Relaxed structures: AlP

Biaxial strain was applied to AlP in the (11-20) plane. Positive strain is tensile. The atoms and the rest of the lattice relaxed, so that the only stress is the imposed one.

AlP (P63/mmc), -0.75% biaxial strain in the (11-20) plane, relaxed in r2SCAN (our DFT code):
{"group": "Cmcm", "cell": {"a": 3.612, "b": 6.178, "c": 5.674}, "sites": [["Al", "4a", 0, 0, 0], ["P", "4c", 0, 0.3338, 0.75]]}

AlP (P63/mmc), -0.75% biaxial strain in the (11-20) plane, relaxed in PBEsol (VASP):
{"group": "Cmcm", "cell": {"a": 3.593, "b": 6.138, "c": 5.715}, "sites": [["Al", "4a", 0, 0, 0], ["P", "4c", 0, 0.3342, 0.75]]}

AlP (P63/mmc), -0.75% biaxial strain in the (11-20) plane, relaxed in HSE06 (our DFT code):
{"group": "Cmcm", "cell": {"a": 3.603, "b": 6.16, "c": 5.675}, "sites": [["Al", "4a", 0, 0, 0], ["P", "4c", 0, 0.3339, 0.75]]}

AlP (P63/mmc), -1.5% biaxial strain in the (11-20) plane, relaxed in r2SCAN (our DFT code):
{"group": "Cmcm", "cell": {"a": 3.632, "b": 6.131, "c": 5.631}, "sites": [["Al", "4a", 0, 0, 0], ["P", "4c", 0, 0.3343, 0.75]]}

AlP (P63/mmc), -1.5% biaxial strain in the (11-20) plane, relaxed in PBEsol (VASP):
{"group": "Cmcm", "cell": {"a": 3.616, "b": 6.092, "c": 5.672}, "sites": [["Al", "4a", 0, 0, 0], ["P", "4c", 0, 0.3351, 0.75]]}

AlP (P63/mmc), -1.5% biaxial strain in the (11-20) plane, relaxed in HSE06 (our DFT code):
{"group": "Cmcm", "cell": {"a": 3.623, "b": 6.114, "c": 5.632}, "sites": [["Al", "4a", 0, 0, 0], ["P", "4c", 0, 0.3344, 0.75]]}

AlP (P63/mmc), -2.25% biaxial strain in the (11-20) plane, relaxed in r2SCAN (our DFT code):
{"group": "Cmcm", "cell": {"a": 3.654, "b": 6.085, "c": 5.588}, "sites": [["Al", "4a", 0, 0, 0], ["P", "4c", 0, 0.3349, 0.75]]}

AlP (P63/mmc), -2.25% biaxial strain in the (11-20) plane, relaxed in PBEsol (VASP):
{"group": "Cmcm", "cell": {"a": 3.639, "b": 6.045, "c": 5.629}, "sites": [["Al", "4a", 0, 0, 0], ["P", "4c", 0, 0.3359, 0.75]]}

AlP (P63/mmc), -2.25% biaxial strain in the (11-20) plane, relaxed in HSE06 (our DFT code):
{"group": "Cmcm", "cell": {"a": 3.644, "b": 6.067, "c": 5.589}, "sites": [["Al", "4a", 0, 0, 0], ["P", "4c", 0, 0.3351, 0.75]]}

AlP (P63/mmc), -2.25% biaxial strain in the (11-20) plane, other dimensions held, relaxed in r2SCAN (our DFT code):
{"group": "Cmcm", "cell": {"a": 3.594, "b": 6.085, "c": 5.588}, "sites": [["Al", "4a", 0, 0, 0], ["P", "4c", 0, 0.3344, 0.75]]}

AlP (P63/mmc), -2.25% biaxial strain in the (11-20) plane, other dimensions held, relaxed in PBEsol (VASP):
{"group": "Cmcm", "cell": {"a": 3.571, "b": 6.045, "c": 5.629}, "sites": [["Al", "4a", 0, 0, 0], ["P", "4c", 0, 0.335, 0.75]]}

AlP (P63/mmc), -2.25% biaxial strain in the (11-20) plane, other dimensions held, relaxed in HSE06 (our DFT code):
{"group": "Cmcm", "cell": {"a": 3.584, "b": 6.067, "c": 5.589}, "sites": [["Al", "4a", 0, 0, 0], ["P", "4c", 0, 0.3345, 0.75]]}
